Relaxed structures from a DFT study of interstitial H in a stack of orthorhombic Hf0.5Zr0.5O2 between W(001) electrodes with 6.0 more O per nm²

They can include metastable forms and reference structures, such as a clean host or a free molecule. Learned potentials proposed many of the starting structures, and made any amorphous part.

A periodic cell (HHf30O136W78Zr30), relaxed in r2SCAN:
275
Lattice="11.3919 0 0 0.3881 11.6729 0 0.3466 0.543 26.3883" pbc="T T T"
W 9.312 4.979 0.025
W 6.728 6.892 0.047
W 11.221 7.651 0.002
W 8.513 9.479 0.032
W 1.549 10.389 -0.001
W 9.962 0.439 0.138
W 2.998 1.545 0.112
W 0.461 3.231 0.088
W 2.322 5.954 0.078
W 4.093 8.763 0.053
W 7.068 4.601 1.541
W 6.313 9.17 1.546
W 7.758 0.108 1.582
W 0.765 0.967 1.58
W 5.212 2.013 1.565
W 9.592 2.722 1.601
W 2.652 3.776 1.581
W 11.439 5.449 1.603
W 4.492 6.495 1.567
W 8.93 7.241 1.571
W 1.926 8.23 1.56
W 10.715 9.902 1.568
W 3.772 10.983 1.579
W 4.859 4.19 3.149
W 6.703 6.866 3.143
W 9.967 0.54 3.21
W 3.012 1.497 3.193
W 7.413 2.361 3.178
W 0.425 3.238 3.201
W 9.246 5.027 3.17
W 2.271 5.971 3.176
W 11.097 7.732 3.169
W 4.13 8.69 3.161
W 8.536 9.54 3.163
W 1.549 10.452 3.171
W 5.964 11.381 3.159
W 4.484 6.415 4.633
W 0.802 1.023 4.72
W 5.228 1.927 4.731
W 9.612 2.798 4.733
W 2.644 3.716 4.666
W 7.048 4.594 4.698
W 11.444 5.496 4.715
W 8.885 7.298 4.686
W 1.915 8.211 4.666
W 6.329 9.109 4.674
W 10.742 10.004 4.698
W 3.775 10.918 4.672
W 7.773 0.115 4.755
W 9.945 0.635 6.338
W 3.046 1.436 6.33
W 0.448 3.298 6.35
W 4.84 4.176 6.3
W 9.225 5.034 6.286
W 2.264 5.963 6.276
W 6.657 6.831 6.256
W 11.079 7.754 6.269
W 4.105 8.648 6.292
W 8.586 9.565 6.306
W 1.603 10.449 6.287
W 5.966 11.288 6.314
W 7.396 2.349 6.351
W 4.442 6.439 7.63
W 2.677 3.725 7.661
W 3.764 10.813 7.739
W 0.767 0.986 7.792
W 8.755 7.229 7.805
W 1.736 8.059 7.791
W 6.399 9.095 7.758
W 10.818 10.106 7.755
W 5.387 1.858 7.915
W 9.687 2.965 7.933
W 7.109 4.634 7.883
W 11.315 5.727 7.925
W 8.149 11.519 8.118
O 6.175 0.711 9.306
O 8.394 3.853 9.348
O 9.877 6.366 9.276
O 11.823 11.423 9.335
O 10.602 9.057 9.445
O 1.694 1.762 9.503
O 2.766 4.24 9.508
O 4.246 6.689 9.541
O 5.53 9.247 9.505
O 8.865 1.004 9.565
O 7.804 7.794 9.562
O 3.38 10.616 9.695
O 6.333 5.194 9.755
O 1.778 8.19 9.807
O 4.88 2.834 9.892
O 10.672 2.971 9.854
O 0.636 5.532 9.925
O 8.233 10.463 9.978
Zr 8.137 5.865 10.449
Zr 3.693 8.501 10.415
Zr 11.338 7.396 10.537
Zr 10.181 10.802 10.519
Zr 1.082 3.641 10.583
Zr 4.439 4.861 10.569
Zr 2.116 11.838 10.731
Zr 8.916 2.46 10.899
Zr 7.031 9.127 10.943
Zr 5.262 1.275 11.067
O 7.106 1.874 11.852
O 8.248 4.315 11.948
O 9.802 6.457 11.878
O 3.682 6.649 11.899
O 5.183 8.75 11.947
O 10.615 9.016 11.922
O 6.23 11.099 11.89
O 0.618 11.165 11.93
O 1.25 1.909 12.018
O 2.898 4.077 11.973
O 3.424 0.503 12.066
O 7.3 7.235 12.134
O 2.793 9.621 12.203
O 9.267 0.34 12.267
O 5.586 5.002 12.418
O 1.082 7.349 12.437
O 0.48 4.628 12.481
O 10.059 2.703 12.622
O 8.159 9.673 12.627
O 4.916 2.398 12.821
Hf 2.149 5.751 13.128
Hf 5.366 6.96 13.134
Hf 0.934 9.322 13.14
Hf 4.554 10.384 13.116
Hf 6.65 3.495 13.245
Hf 9.976 4.702 13.202
Hf 9.172 8.004 13.189
Hf 7.866 11.65 13.163
Hf 11.099 1.07 13.266
Hf 2.919 2.394 13.268
O 7.315 1.714 14.389
O 3.665 6.538 14.444
O 5.183 8.722 14.406
O 0.684 11.014 14.44
O 6.069 11.241 14.397
O 1.228 1.85 14.533
O 2.784 4.041 14.53
O 8.159 4.231 14.492
O 9.687 6.361 14.466
O 10.584 8.847 14.465
O 3.402 10.476 14.843
O 6.103 6.085 14.916
O 7.904 8.095 14.932
O 1.641 8.435 14.932
O 9.971 1.108 15.018
O 3.646 1.41 15.013
O 10.589 3.8 15.049
O 1.026 5.788 14.969
O 8.512 10.82 14.988
O 5.556 3.469 15.126
Zr 5.597 1.405 15.576
Zr 3.508 8.414 15.72
Zr 6.833 9.644 15.697
Zr 8.896 2.669 15.762
Zr 1.065 3.785 15.793
Zr 4.389 5.01 15.776
Zr 7.967 6.096 15.753
Zr 11.347 7.308 15.762
Zr 10.408 10.746 15.757
Zr 2.383 11.959 15.812
O 7.309 1.937 16.983
O 8.257 4.443 17.043
O 9.781 6.606 17.023
O 3.773 6.76 17.039
O 5.304 8.933 16.982
O 10.685 9.087 17.019
O 0.799 11.27 17.001
O 6.159 11.474 16.976
O 1.287 2.101 17.09
O 2.905 4.23 17.136
O 2.844 9.483 17.414
O 10.028 2.722 17.547
O 0.445 4.78 17.54
O 5.578 5.014 17.518
O 7.32 7.093 17.509
O 1.121 7.37 17.513
O 7.995 9.717 17.464
O 9.773 11.766 17.518
O 3.117 0.39 17.581
O 4.881 2.305 17.602
H 5.014 1.401 17.931
Hf 7.88 11.72 18.238
Hf 11.097 1.138 18.294
Hf 6.71 3.515 18.296
Hf 9.942 4.747 18.302
Hf 5.443 7.037 18.325
Hf 9.038 8.144 18.283
Hf 0.97 9.405 18.256
Hf 4.576 10.436 18.273
Hf 2.855 2.434 18.421
Hf 2.136 5.813 18.384
O 7.231 1.723 19.529
O 5.108 8.702 19.542
O 10.564 8.879 19.546
O 0.65 11.039 19.511
O 6.098 11.198 19.509
O 8.174 4.192 19.579
O 9.616 6.403 19.573
O 3.681 6.459 19.633
O 1.224 1.81 19.654
O 2.64 4.018 19.731
O 5.454 3.506 19.947
O 1.664 8.432 19.936
O 9.945 1.173 20.009
O 3.715 1.424 20.035
O 10.638 3.803 20.005
O 6.129 6.102 20.03
O 7.87 8.176 20.009
O 3.401 10.465 19.997
O 8.541 10.799 19.968
O 0.956 5.83 20.091
Zr 5.595 1.449 20.816
Zr 11.312 7.394 20.834
Zr 10.381 10.811 20.789
Zr 8.943 2.696 20.875
Zr 4.438 4.927 20.944
Zr 7.944 6.17 20.899
Zr 3.452 8.468 20.885
Zr 6.869 9.713 20.884
Zr 2.456 11.978 20.897
Zr 0.959 3.81 21.08
O 0.826 11.275 22.041
O 8.292 4.491 22.146
O 5.314 9.03 22.133
O 10.719 9.208 22.125
O 6.27 11.509 22.092
O 7.412 2.006 22.19
O 9.819 6.694 22.161
O 3.794 6.844 22.243
O 1.454 2.107 22.324
O 4.98 2.662 22.363
O 10.385 2.952 22.397
O 2.907 4.353 22.366
O 1.277 7.634 22.413
O 5.782 5.191 22.487
O 2.87 9.628 22.521
O 8.179 9.873 22.504
O 9.827 12.052 22.456
O 3.311 0.469 22.57
O 7.377 7.327 22.569
O 0.479 5.078 22.654
Hf 11.125 1.188 23.252
Hf 0.975 9.593 23.344
Hf 3.279 2.42 23.417
Hf 6.666 3.559 23.414
Hf 9.93 4.864 23.398
Hf 2.16 6.097 23.364
Hf 5.535 7.119 23.392
Hf 7.932 11.823 23.415
Hf 9.147 8.268 23.453
Hf 4.639 10.511 23.454
O 10.848 8.788 24.609
O 6.291 11.043 24.591
O 0.95 11.343 24.57
O 5.09 3.786 24.695
O 8.294 3.912 24.685
O 9.351 6.408 24.654
O 5.026 8.639 24.662
O 6.982 1.696 24.845
O 3.669 5.983 24.823
O 9.128 11.04 24.846
O 4.137 1.281 24.923
O 10.205 1.818 24.867
O 2.076 2.979 25.015
O 6.341 6.208 25.022
O 1.46 7.242 25.004
O 3.258 10.309 25.049
O 11.024 4.542 25.099
O 7.967 8.642 25.078
W 5.195 4.862 26.285
W 6.263 12.054 26.298
W 7.766 2.922 26.378

A periodic cell (Hf30O136W78Zr30), relaxed in HSE06:
274
Lattice="11.3919 0 0 0.3881 11.6729 0 0.3466 0.543 26.3883" pbc="T T T"
W 9.306 4.972 0.013
W 4.11 8.772 0.047
W 8.521 9.474 0.028
W 3.002 1.563 0.112
W 0.457 3.234 0.086
W 2.304 5.954 0.081
W 6.726 6.905 0.051
W 9.983 0.444 0.153
W 7.062 4.607 1.545
W 7.764 0.111 1.591
W 0.766 0.977 1.591
W 5.213 2.012 1.572
W 9.589 2.736 1.604
W 2.649 3.781 1.588
W 11.436 5.456 1.602
W 4.481 6.505 1.573
W 8.928 7.237 1.577
W 1.929 8.238 1.562
W 6.316 9.174 1.55
W 10.713 9.903 1.579
W 3.769 10.991 1.581
W 9.968 0.549 3.218
W 3.013 1.504 3.207
W 7.412 2.37 3.18
W 0.424 3.245 3.211
W 4.855 4.196 3.164
W 9.244 5.034 3.176
W 2.267 5.976 3.187
W 6.7 6.875 3.153
W 11.093 7.737 3.175
W 4.129 8.697 3.17
W 8.539 9.549 3.169
W 1.55 10.46 3.178
W 5.964 11.386 3.166
W 4.48 6.424 4.638
W 0.8 1.03 4.725
W 5.227 1.934 4.732
W 9.61 2.806 4.732
W 2.638 3.723 4.67
W 7.044 4.602 4.701
W 11.437 5.505 4.716
W 8.878 7.306 4.686
W 1.91 8.217 4.673
W 6.327 9.115 4.679
W 10.735 10.009 4.699
W 3.773 10.927 4.675
W 7.773 0.121 4.758
W 9.941 0.639 6.346
W 3.037 1.438 6.336
W 7.394 2.367 6.344
W 4.831 4.189 6.31
W 9.222 5.045 6.292
W 2.262 5.974 6.283
W 6.65 6.84 6.263
W 11.066 7.768 6.267
W 4.102 8.654 6.297
W 8.587 9.576 6.308
W 1.595 10.463 6.296
W 5.969 11.297 6.316
W 0.442 3.305 6.36
W 4.431 6.447 7.642
W 2.663 3.728 7.668
W 3.78 10.818 7.741
W 0.751 0.992 7.814
W 8.741 7.232 7.812
W 1.695 8.035 7.819
W 6.407 9.122 7.788
W 10.822 10.119 7.774
W 5.409 1.837 7.925
W 9.659 2.965 7.934
W 7.105 4.663 7.89
W 11.316 5.776 7.951
W 8.169 11.522 8.138
O 6.199 0.732 9.318
O 8.391 3.868 9.338
O 9.875 6.402 9.282
O 11.805 11.436 9.331
O 1.663 1.738 9.508
O 2.751 4.215 9.511
O 4.238 6.673 9.549
O 7.788 7.819 9.549
O 10.625 9.085 9.465
O 5.525 9.253 9.513
O 8.858 1.014 9.587
O 6.338 5.207 9.746
O 3.348 10.616 9.661
O 10.653 2.988 9.827
O 1.783 8.183 9.812
O 4.886 2.824 9.866
O 0.623 5.545 9.92
O 8.239 10.461 9.973
Zr 3.693 8.491 10.429
Zr 8.129 5.892 10.452
Zr 10.172 10.823 10.53
Zr 1.059 3.653 10.583
Zr 4.44 4.845 10.567
Zr 11.332 7.415 10.558
Zr 2.128 11.839 10.757
Zr 8.9 2.483 10.903
Zr 7.033 9.147 10.96
Zr 5.278 1.293 11.081
O 7.109 1.895 11.879
O 8.255 4.336 11.934
O 9.791 6.488 11.876
O 3.683 6.679 11.899
O 5.184 8.774 11.947
O 10.622 9.036 11.93
O 6.239 11.129 11.911
O 0.617 11.188 11.926
O 3.438 0.512 12.034
O 1.257 1.921 12.012
O 2.878 4.114 11.959
O 7.295 7.262 12.104
O 2.792 9.646 12.178
O 9.255 0.347 12.272
O 5.591 5.025 12.385
O 1.079 7.365 12.424
O 0.469 4.646 12.451
O 10.066 2.717 12.582
O 8.156 9.69 12.62
O 4.884 2.467 12.735
Hf 2.141 5.764 13.133
Hf 5.363 6.969 13.139
Hf 4.567 10.4 13.143
Hf 9.973 4.712 13.205
Hf 9.169 8.028 13.206
Hf 0.939 9.335 13.152
Hf 7.856 11.674 13.222
Hf 11.083 1.083 13.27
Hf 2.914 2.418 13.264
Hf 6.624 3.504 13.268
O 7.246 1.724 14.441
O 3.675 6.521 14.448
O 5.157 8.724 14.412
O 0.661 11.025 14.442
O 6.073 11.215 14.431
O 1.222 1.847 14.528
O 2.751 4.047 14.524
O 8.17 4.223 14.484
O 9.668 6.367 14.465
O 10.599 8.837 14.473
O 3.374 10.482 14.833
O 6.12 6.079 14.895
O 7.892 8.099 14.925
O 1.655 8.425 14.924
O 9.937 1.115 15.001
O 3.658 1.404 14.965
O 10.596 3.787 15.028
O 0.998 5.795 14.953
O 8.532 10.804 14.997
O 5.527 3.494 15.082
Zr 5.544 1.446 15.737
Zr 3.507 8.428 15.732
Zr 6.84 9.657 15.716
Zr 8.888 2.681 15.763
Zr 1.058 3.794 15.812
Zr 4.392 5.015 15.789
Zr 7.965 6.105 15.755
Zr 11.351 7.315 15.766
Zr 10.411 10.766 15.783
Zr 2.382 11.985 15.797
O 7.353 1.93 17.009
O 8.251 4.437 17.028
O 9.781 6.616 17.015
O 3.789 6.789 17.035
O 5.311 8.952 16.985
O 10.716 9.098 17.017
O 0.817 11.301 16.997
O 6.21 11.434 16.985
O 1.368 2.121 17.082
O 2.886 4.297 17.103
O 2.863 9.494 17.421
O 3.155 0.393 17.53
O 4.911 2.42 17.521
O 10.067 2.732 17.518
O 0.435 4.806 17.532
O 5.597 5.075 17.507
O 7.336 7.114 17.499
O 1.134 7.386 17.502
O 8.029 9.723 17.465
O 9.798 11.772 17.533
Hf 11.135 1.167 18.303
Hf 6.635 3.485 18.271
Hf 9.925 4.741 18.297
Hf 5.46 7.059 18.317
Hf 9.052 8.152 18.283
Hf 0.995 9.409 18.262
Hf 4.608 10.475 18.273
Hf 7.889 11.732 18.253
Hf 3.036 2.414 18.353
Hf 2.142 5.822 18.371
O 5.132 8.726 19.546
O 10.589 8.883 19.543
O 0.68 11.058 19.508
O 6.128 11.196 19.526
O 7.244 1.729 19.552
O 1.256 1.837 19.646
O 8.168 4.197 19.566
O 9.631 6.406 19.57
O 3.689 6.493 19.627
O 2.689 4.03 19.685
O 9.959 1.169 20.021
O 5.442 3.494 19.974
O 10.638 3.791 20.008
O 6.129 6.108 20.038
O 7.88 8.162 20.015
O 1.668 8.426 19.955
O 3.407 10.47 20.003
O 8.555 10.781 19.988
O 3.723 1.41 20.053
O 0.97 5.816 20.093
Zr 5.602 1.439 20.807
Zr 8.928 2.701 20.847
Zr 11.314 7.385 20.828
Zr 10.401 10.805 20.774
Zr 4.431 4.957 20.915
Zr 7.956 6.156 20.876
Zr 3.475 8.47 20.865
Zr 6.875 9.704 20.874
Zr 2.436 11.995 20.859
Zr 1.012 3.793 20.991
O 0.836 11.248 22.025
O 8.277 4.48 22.136
O 5.318 8.994 22.122
O 10.699 9.187 22.112
O 6.246 11.481 22.083
O 7.424 1.968 22.184
O 9.824 6.66 22.152
O 3.772 6.829 22.236
O 1.42 2.097 22.294
O 2.921 4.322 22.328
O 4.994 2.59 22.417
O 10.306 2.902 22.422
O 1.223 7.587 22.435
O 5.747 5.171 22.489
O 2.869 9.559 22.536
O 8.137 9.837 22.525
O 9.828 11.972 22.471
O 0.493 4.999 22.632
O 7.38 7.28 22.568
O 3.646 12.111 22.581
Hf 11.108 1.156 23.231
Hf 0.961 9.565 23.333
Hf 3.242 2.382 23.387
Hf 6.673 3.546 23.383
Hf 9.947 4.817 23.376
Hf 2.144 6.06 23.355
Hf 5.532 7.103 23.382
Hf 9.134 8.232 23.446
Hf 4.619 10.478 23.427
Hf 7.911 11.787 23.398
O 10.83 8.777 24.612
O 6.242 11.06 24.592
O 0.953 11.304 24.555
O 8.298 3.872 24.688
O 9.353 6.372 24.653
O 5.004 8.637 24.658
O 5.219 3.817 24.756
O 3.631 5.939 24.841
O 4.136 1.335 24.935
O 6.991 1.661 24.877
O 10.258 1.791 24.888
O 9.082 11.017 24.855
O 2.087 2.985 25.019
O 6.321 6.244 25.044
O 1.467 7.247 25.012
O 11.029 4.545 25.103
O 7.966 8.621 25.087
O 3.27 10.323 25.065
W 5.204 4.879 26.31
W 6.276 12.066 26.286
W 7.769 2.902 26.366
W 11.577 8.22 26.382
W 1.9 10.896 26.377

A periodic cell (HHf30O136W78Zr30), relaxed in HSE06:
275
Lattice="11.3919 0 0 0.3881 11.6729 0 0.3466 0.543 26.3883" pbc="T T T"
W 9.313 4.993 0.029
W 8.521 9.487 0.029
W 3.002 1.579 0.116
W 0.462 3.257 0.092
W 2.311 5.973 0.082
W 6.73 6.914 0.058
W 4.108 8.79 0.053
W 9.988 0.461 0.152
W 7.068 4.619 1.545
W 6.318 9.19 1.546
W 7.768 0.129 1.585
W 0.769 0.994 1.589
W 5.216 2.028 1.567
W 9.594 2.75 1.604
W 2.652 3.796 1.586
W 11.442 5.479 1.604
W 4.488 6.517 1.568
W 8.929 7.256 1.577
W 1.937 8.252 1.57
W 10.715 9.923 1.581
W 3.77 11.005 1.581
W 9.972 0.564 3.219
W 3.016 1.519 3.204
W 7.415 2.383 3.179
W 0.428 3.261 3.209
W 4.859 4.211 3.161
W 9.248 5.049 3.178
W 2.274 5.992 3.186
W 6.704 6.888 3.152
W 11.098 7.752 3.173
W 4.133 8.712 3.17
W 8.542 9.564 3.167
W 1.553 10.476 3.177
W 5.965 11.401 3.162
W 4.485 6.438 4.635
W 0.804 1.044 4.724
W 5.23 1.948 4.729
W 9.614 2.818 4.729
W 2.643 3.737 4.665
W 7.048 4.616 4.699
W 11.443 5.518 4.715
W 8.884 7.319 4.684
W 1.915 8.232 4.674
W 6.331 9.128 4.673
W 10.74 10.021 4.698
W 3.776 10.941 4.672
W 7.778 0.133 4.754
W 9.943 0.649 6.346
W 3.038 1.456 6.334
W 7.398 2.374 6.343
W 4.836 4.201 6.308
W 9.224 5.056 6.292
W 2.27 5.989 6.28
W 6.658 6.852 6.264
W 11.068 7.775 6.263
W 4.107 8.672 6.298
W 8.59 9.585 6.305
W 1.599 10.475 6.292
W 5.968 11.311 6.312
W 0.448 3.319 6.355
W 4.443 6.46 7.635
W 2.668 3.748 7.66
W 3.771 10.837 7.735
W 0.753 0.999 7.809
W 8.749 7.237 7.815
W 1.691 8.04 7.821
W 6.412 9.146 7.77
W 10.83 10.119 7.768
W 5.425 1.841 7.926
W 9.669 2.979 7.923
W 7.104 4.663 7.889
W 11.329 5.775 7.945
W 8.171 11.522 8.136
O 6.201 0.729 9.319
O 8.401 3.862 9.339
O 9.887 6.387 9.274
O 11.819 11.433 9.329
O 1.671 1.74 9.513
O 2.758 4.218 9.512
O 4.263 6.681 9.547
O 10.635 9.075 9.459
O 5.55 9.257 9.504
O 8.864 0.99 9.601
O 7.819 7.792 9.582
O 3.365 10.605 9.672
O 10.661 2.976 9.827
O 6.342 5.192 9.756
O 1.788 8.175 9.818
O 4.88 2.821 9.907
O 0.63 5.529 9.927
O 8.24 10.447 9.98
Zr 8.141 5.869 10.442
Zr 3.703 8.493 10.399
Zr 11.341 7.397 10.544
Zr 10.18 10.804 10.516
Zr 1.069 3.634 10.574
Zr 4.441 4.844 10.557
Zr 2.124 11.83 10.739
Zr 8.909 2.472 10.887
Zr 7.04 9.121 10.951
Zr 5.28 1.277 11.079
O 7.116 1.878 11.862
O 8.253 4.316 11.944
O 9.799 6.457 11.875
O 3.686 6.64 11.895
O 5.184 8.744 11.931
O 10.62 9.008 11.927
O 6.236 11.101 11.904
O 0.626 11.163 11.92
O 3.436 0.499 12.039
O 1.257 1.899 12.015
O 2.893 4.074 11.966
O 7.297 7.233 12.126
O 2.799 9.621 12.186
O 9.273 0.316 12.279
O 5.583 4.99 12.398
O 1.083 7.343 12.429
O 0.477 4.619 12.462
O 10.064 2.695 12.584
O 8.156 9.66 12.623
O 4.916 2.394 12.808
Hf 2.146 5.741 13.124
Hf 5.363 6.946 13.128
Hf 0.938 9.312 13.141
Hf 4.556 10.373 13.118
Hf 9.978 4.689 13.201
Hf 9.171 7.996 13.193
Hf 7.875 11.637 13.179
Hf 11.092 1.063 13.263
Hf 2.92 2.389 13.264
Hf 6.643 3.492 13.253
O 7.293 1.701 14.4
O 3.67 6.516 14.445
O 5.166 8.709 14.399
O 0.666 11.005 14.434
O 6.075 11.216 14.412
O 1.234 1.829 14.531
O 2.768 4.03 14.531
O 8.166 4.205 14.497
O 9.67 6.347 14.466
O 10.592 8.823 14.469
O 3.383 10.462 14.834
O 6.108 6.049 14.9
O 7.888 8.079 14.931
O 1.646 8.409 14.928
O 9.951 1.096 15.006
O 3.652 1.382 14.994
O 10.594 3.766 15.033
O 1.002 5.772 14.959
O 8.517 10.79 14.992
O 5.532 3.45 15.122
Zr 5.591 1.391 15.582
Zr 3.505 8.405 15.719
Zr 6.836 9.629 15.704
Zr 8.894 2.656 15.769
Zr 1.059 3.777 15.793
Zr 4.386 4.999 15.778
Zr 7.963 6.085 15.752
Zr 11.345 7.296 15.763
Zr 10.41 10.739 15.757
Zr 2.384 11.952 15.806
O 7.304 1.936 16.983
O 8.255 4.434 17.042
O 9.775 6.598 17.019
O 3.778 6.751 17.032
O 5.296 8.933 16.971
O 10.685 9.078 17.015
O 0.798 11.263 16.989
O 6.164 11.469 16.979
O 1.287 2.091 17.084
O 2.896 4.224 17.132
O 2.84 9.47 17.405
O 10.026 2.713 17.535
O 0.438 4.77 17.528
O 5.572 5.001 17.508
O 7.313 7.082 17.494
O 1.117 7.357 17.5
O 7.988 9.705 17.461
O 9.768 11.758 17.502
O 3.117 0.38 17.564
O 4.876 2.29 17.6
H 5.011 1.39 17.928
Hf 7.878 11.707 18.243
Hf 11.09 1.122 18.293
Hf 6.703 3.504 18.302
Hf 9.936 4.733 18.306
Hf 5.44 7.021 18.325
Hf 9.029 8.129 18.285
Hf 0.966 9.388 18.256
Hf 4.566 10.424 18.273
Hf 2.849 2.419 18.422
Hf 2.125 5.799 18.387
O 7.2 1.709 19.53
O 5.078 8.688 19.534
O 10.564 8.851 19.547
O 0.617 11.022 19.499
O 6.098 11.173 19.509
O 1.229 1.775 19.647
O 8.18 4.16 19.579
O 3.681 6.433 19.634
O 9.591 6.39 19.575
O 2.616 4.006 19.728
O 1.663 8.405 19.932
O 9.922 1.159 20.002
O 3.714 1.403 20.037
O 5.433 3.494 19.952
O 10.64 3.776 20.003
O 6.134 6.074 20.02
O 7.845 8.16 20.005
O 3.378 10.454 19.993
O 8.543 10.773 19.965
O 0.93 5.817 20.085
Zr 5.584 1.447 20.823
Zr 11.307 7.386 20.841
Zr 10.378 10.798 20.79
Zr 8.946 2.683 20.879
Zr 4.437 4.924 20.944
Zr 7.936 6.167 20.905
Zr 3.442 8.461 20.885
Zr 6.869 9.708 20.881
Zr 2.456 11.968 20.901
Zr 0.949 3.811 21.079
O 0.821 11.265 22.022
O 8.289 4.485 22.14
O 5.31 9.015 22.117
O 10.712 9.199 22.12
O 6.26 11.496 22.077
O 7.406 1.993 22.182
O 9.811 6.685 22.16
O 3.785 6.84 22.245
O 1.438 2.102 22.315
O 4.976 2.652 22.378
O 10.37 2.94 22.397
O 2.904 4.349 22.357
O 1.265 7.618 22.407
O 5.775 5.194 22.478
O 2.865 9.615 22.513
O 8.161 9.863 22.498
O 9.822 12.034 22.452
O 3.296 0.467 22.572
O 7.372 7.314 22.567
O 0.477 5.062 22.65
Hf 11.119 1.166 23.247
Hf 3.256 2.416 23.412
Hf 6.67 3.56 23.404
Hf 9.926 4.852 23.406
Hf 2.156 6.094 23.371
Hf 5.53 7.121 23.398
Hf 0.967 9.58 23.357
Hf 4.629 10.491 23.442
Hf 7.915 11.81 23.41
Hf 9.137 8.26 23.459
O 0.951 11.332 24.542
O 10.831 8.791 24.606
O 6.255 11.077 24.585
O 5.165 3.828 24.726
O 8.297 3.898 24.681
O 9.349 6.4 24.661
O 5.009 8.659 24.654
O 3.649 5.977 24.838
O 9.09 11.018 24.837
O 4.136 1.337 24.936
O 6.987 1.691 24.863
O 10.228 1.804 24.879
O 2.085 3.005 25.022
O 6.329 6.247 25.041
O 1.486 7.293 25.001
O 11.027 4.563 25.108
O 7.961 8.64 25.084
O 3.263 10.333 25.054
W 5.202 4.888 26.303
W 6.275 12.079 26.291
W 7.769 2.923 26.375
W 11.604 8.26 26.38
W 1.892 10.889 26.375
